Relaxed point defects in Mg2Cd2TeSe3 (C2)

Each is one defect in a periodic cell, named by the atoms that it adds and removes. Nearby atoms may have rearranged, and its site needn't be the most stable one. Unless it was free, the lattice is the bulk crystal's, which may come from another functional.

In in place of one Cd atom (Cd11InMg12Se18Te6, charge +1), loosely relaxed in r2SCAN+rVV10:
48
Lattice="4.1003 -9.1919 5.4937 4.1003 9.1919 5.4937 -5.4714 0 10.9702" pbc="T T T"
Mg 0.762 -0.014 2.176
Se 1.407 -1.627 4.052
Se 1.357 4.49 4.092
Cd 1.995 -6.23 6.183
Cd 2.052 -0.164 6.167
Cd 2.01 6.006 6.26
Se -0.013 1.492 6.856
Mg 4.809 -3.039 7.665
Mg -2.016 -0.003 7.657
Mg 4.858 3.077 7.677
Se 2.734 -1.671 8.237
Se 2.761 4.43 8.233
Se 2.777 -7.773 8.271
Mg 0.653 -3.042 8.757
Mg 0.664 3.108 8.801
Se -1.322 -1.609 9.534
Se -1.33 4.527 9.536
Se 5.521 1.462 9.562
In 3.458 -6.248 10.267
Cd 3.485 -0.113 10.253
Cd 3.485 5.973 10.264
Te 1.381 -4.602 10.978
Te 1.36 1.544 10.954
Te 1.382 7.667 10.968
Cd -0.767 -6.324 11.694
Cd -0.732 -0.143 11.688
Cd -0.738 5.991 11.691
Se 4.096 -1.578 12.404
Se -2.755 1.452 12.396
Se 4.068 4.508 12.418
Mg 2.059 3.075 13.147
Mg 2.13 -3.023 13.183
Se 0.021 -7.818 13.721
Se 0.018 -1.697 13.701
Se -0.02 4.448 13.721
Mg -2.062 -3.061 14.278
Mg 4.748 0.018 14.308
Mg -2.073 3.043 14.276
Se 2.758 1.455 15.019
Cd 0.758 -6.27 15.743
Cd 0.748 -0.166 15.742
Cd 0.752 5.983 15.741
Te -1.344 -4.587 16.467
Te -1.339 1.545 16.465
Te -1.367 7.665 16.46
Se 1.34 -1.614 17.908
Se 1.371 4.522 17.886
Mg 2.028 0.012 19.773

In in place of one Cd atom (Cd23InMg24Se36Te12, charge -1), relaxed in r2SCAN+rVV10:
96
Lattice="1.3646 9.1919 10.9788 -1.3646 9.1919 -10.9788 -13.672 6.128 -0.0172" pbc="T T T"
Mg -7.516 12.233 -8.788
Mg -14.403 15.451 -8.699
Se -3.006 10.46 -8.476
Se -9.588 13.628 -8.226
Mg -4.969 9.141 -7.722
Mg -11.685 12.285 -7.664
Se -6.864 10.649 -6.886
Se -13.658 13.736 -6.903
In -1.229 11.542 -6.416
Cd -2.012 6.022 -6.2
Cd -8.871 9.051 -6.181
Cd -8.82 15.161 -6.188
Te -3.689 13.5 -5.606
Te -4.119 7.714 -5.489
Te -10.969 10.745 -5.479
Te -10.953 16.843 -5.496
Cd -5.994 12.15 -4.83
Cd -13.091 15.188 -4.711
Se -1.412 4.538 -4.052
Se -8.129 13.659 -4.092
Se -8.216 7.611 -4.031
Se -1.409 10.51 -3.701
Mg -3.354 15.187 -3.433
Mg -10.153 12.26 -3.315
Mg -10.215 18.397 -3.334
Mg -3.439 9.122 -3.192
Se -5.415 16.613 -2.803
Se -5.482 10.579 -2.729
Se -12.254 13.598 -2.74
Se -12.3 19.761 -2.749
Mg -0.693 6.127 -2.159
Mg -7.559 9.228 -2.153
Mg -7.53 15.302 -2.214
Mg -0.695 12.265 -2.048
Se -9.495 16.79 -1.466
Se -2.72 7.494 -1.356
Se -9.565 10.638 -1.414
Se -2.693 13.732 -1.404
Cd -11.53 15.208 -0.772
Cd -4.71 18.18 -0.764
Cd -4.771 5.946 -0.668
Cd -11.601 9.056 -0.697
Cd -4.693 12.11 -0.716
Cd -11.575 21.306 -0.718
Te -0.042 4.598 0.035
Te -6.853 7.671 0.016
Te -6.845 13.76 -0.025
Te -6.804 19.894 -0.018
Te -13.619 16.844 0.089
Te -13.625 23.025 0.056
Cd -2.226 2.93 0.609
Cd -8.977 6.002 0.748
Cd -2.094 9.035 0.727
Cd -2.082 15.221 0.727
Cd -8.931 18.239 0.709
Cd -8.931 12.072 0.75
Se -10.983 7.608 1.45
Se -4.117 10.636 1.43
Se -10.907 13.762 1.376
Se -4.205 16.691 1.39
Se -10.95 19.838 1.435
Se -4.182 4.513 1.48
Mg -12.927 12.372 2.11
Mg -6.056 9.138 2.218
Mg -6.173 15.271 2.17
Mg -12.926 18.4 2.242
Se -8.212 16.702 2.75
Se -1.38 7.503 2.767
Se -8.139 10.527 2.758
Se -1.355 13.648 2.757
Mg -10.307 9.259 3.326
Mg -3.442 12.275 3.288
Mg -10.284 15.32 3.315
Mg -3.348 5.989 3.424
Se -12.091 10.95 3.999
Se -5.37 7.491 4.079
Se -5.431 13.708 4.065
Se -12.268 16.758 4.101
Cd -0.622 9.023 4.799
Cd -7.452 12.102 4.77
Te -2.748 10.72 5.454
Te -9.483 13.858 5.517
Cd -4.83 9.014 6.205
Cd -11.62 12.213 6.247
Cd -4.839 15.199 6.208
Cd -11.699 18.243 6.242
Se -6.842 10.631 6.918
Se -0.036 7.583 6.962
Mg -2.047 12.275 7.611
Mg -8.821 15.36 7.719
Se -4.119 13.638 8.232
Se -10.942 16.691 8.254
Mg 0.645 9.186 8.845
Mg -6.188 12.253 8.8
Se -1.384 10.629 9.442
Se -8.166 13.704 9.571

In in place of one Cd atom (Cd23InMg24Se36Te12, atomic moments summing to 0.6 μB), relaxed in r2SCAN+rVV10:
96
Lattice="1.3646 9.1919 10.9788 -1.3646 9.1919 -10.9788 -13.672 6.128 -0.0172" pbc="T T T"
Mg -7.494 12.252 -8.801
Mg -14.333 15.33 -8.819
Se -2.808 10.523 -8.336
Se -9.575 13.626 -8.241
Mg -4.864 9.165 -7.697
Mg -11.664 12.266 -7.679
Se -6.82 10.634 -6.926
Se -13.653 13.72 -6.934
Cd -2.004 5.993 -6.208
Cd -8.841 9.04 -6.214
In -1.816 11.991 -6.229
Cd -8.837 15.174 -6.215
Te -4.104 7.681 -5.492
Te -10.945 10.728 -5.5
Te -4.032 13.721 -5.515
Te -10.957 16.857 -5.51
Cd -6.195 12.084 -4.779
Cd -13.044 15.16 -4.771
Se -1.4 4.521 -4.063
Se -8.227 7.584 -4.065
Se -8.218 13.695 -4.08
Se -1.394 10.55 -3.886
Mg -10.206 12.252 -3.322
Mg -3.384 15.3 -3.323
Mg -10.227 18.39 -3.337
Mg -3.42 9.134 -3.245
Se -12.29 13.614 -2.756
Se -5.467 16.675 -2.771
Se -12.31 19.757 -2.763
Se -5.478 10.555 -2.737
Mg -0.709 6.122 -2.179
Mg -7.563 9.19 -2.179
Mg -7.558 15.319 -2.203
Mg -0.705 12.263 -2.113
Se -9.536 16.782 -1.462
Se -2.712 7.528 -1.391
Se -9.547 10.636 -1.437
Se -2.708 13.706 -1.428
Cd -11.555 15.189 -0.755
Cd -4.751 5.954 -0.709
Cd -11.569 9.04 -0.731
Cd -4.724 12.102 -0.718
Cd -4.738 18.226 -0.74
Cd -11.564 21.298 -0.731
Te -0.003 4.593 0.009
Te -6.843 7.659 -0.001
Te -6.833 13.79 -0.023
Te -13.652 16.854 0.03
Te -6.836 19.919 -0.013
Te -13.667 22.977 -0.02
Cd -2.144 2.921 0.649
Cd -8.954 5.981 0.716
Cd -2.103 9.04 0.726
Cd -8.932 12.106 0.703
Cd -2.106 15.176 0.717
Cd -8.948 18.238 0.698
Se -4.14 4.501 1.438
Se -10.974 7.587 1.428
Se -4.121 10.639 1.426
Se -10.934 13.74 1.388
Se -4.152 16.746 1.404
Se -10.965 19.837 1.421
Mg -12.932 12.321 2.118
Mg -6.096 9.182 2.177
Mg -6.133 15.311 2.167
Mg -12.946 18.397 2.194
Se -8.169 10.566 2.727
Se -1.367 13.636 2.745
Se -8.203 16.699 2.727
Se -1.367 7.495 2.754
Mg -3.439 6.109 3.312
Mg -10.263 9.22 3.283
Mg -3.45 12.264 3.298
Mg -10.286 15.334 3.292
Se -12.176 10.778 4.005
Se -5.435 13.71 4.049
Se -5.432 7.558 4.054
Se -12.275 16.766 4.06
Cd -0.625 9.042 4.778
Cd -7.455 12.112 4.759
Te -2.742 10.723 5.47
Te -9.538 13.826 5.483
Cd -4.847 9.041 6.193
Cd -11.644 12.163 6.22
Cd -4.843 15.177 6.199
Cd -11.683 18.238 6.202
Se -0.036 7.571 6.923
Se -6.869 10.639 6.903
Mg -2.029 12.265 7.64
Mg -8.847 15.337 7.675
Se -4.112 13.625 8.222
Se -10.947 16.688 8.224
Mg 0.642 9.188 8.797
Mg -6.197 12.256 8.784
Se -1.361 10.632 9.497
Se -8.178 13.707 9.542
